Crystal record: RbAg2CuS2 (I4/mmm)

RbAg2CuS2 was built from CsNa2CuS2 (I4mm; itself a constructed crystal) by replacing Cs by Rb, then replacing Na by Ag.

HSE06: hybrid DFT (our DFT code), gave the structure
r2SCAN: meta-GGA DFT (our DFT code), relaxed for itself
MACE-MPA-0: machine-learned potential, relaxed for itself

Computing times, on virtual CPUs of a shared AMD EPYC server
Method | k-points | One run
HSE06 (our DFT code) | 5×5×5 | 76 s on 2 CPUs
r2SCAN (our DFT code) | 5×5×5 | 31 s on 1 CPU
v2-sregTM (VASP) | 5×5×5 | not given
mBJ (VASP) | 5×5×5 | not given
DD-r2SCANH (VASP) | 3×3×3 | not given
MACE-MPA-0 | n/a | under 1 s on 1 CPU
One run is the wall time to compute the 6-atom cell from scratch, at fixed geometry with those k-points, plus any analysis of its bands, orbitals and charges, which differs between methods. One run of DD-r2SCANH (VASP) leaves out the run for its permittivity.

A machine-learned potential finds that this structure, once disturbed, distorts and gains at least 103 meV per atom. The formation energy's elemental references include the S8 molecule.

The crystal is tetragonal (I4/mmm). Its primitive cell in POSCAR format:
RbAg2CuS2
1.0
0 4.7294 0
4.7294 0 0
-2.3647 -2.3647 -6.6611
Ag S Cu Rb
2 2 1 1
Direct
0.2528 0.7528 0.5057
0.7528 0.2528 0.5057
0.6613 0.6613 0.3226
0.3444 0.3444 0.6887
0.5028 0.5028 0.0057
0.0028 0.0028 0.0057

Ag has 4 S at 2.66 Å.

Property | HSE06 | r2SCAN | MACE-MPA-0
Band gap (eV) | 1.34 | 0.66 | n/a
Formation energy (eV/atom) | −0.456 | −0.445 | −0.352
Volume per atom (Å³) | 24.83 | 24.23 | 25.10
Harmonic-mean electron mass (m_e) | n/a | 0.238 | n/a
Harmonic-mean hole mass (m_e) | n/a | 0.79 | n/a
Highest TO phonon at Γ (cm⁻¹) | 420 | 428 | 416

In HSE06 the gap is indirect. PBEsol+D3(BJ) in the program GPAW disagrees on the band gap, giving 0.16 eV. All-electron WC in the program Elk disagrees on the band gap, giving 0.20 eV.

At 0 K, HSE06 finds it unstable, with imaginary vibration at the zone centre (down to 32i cm⁻¹).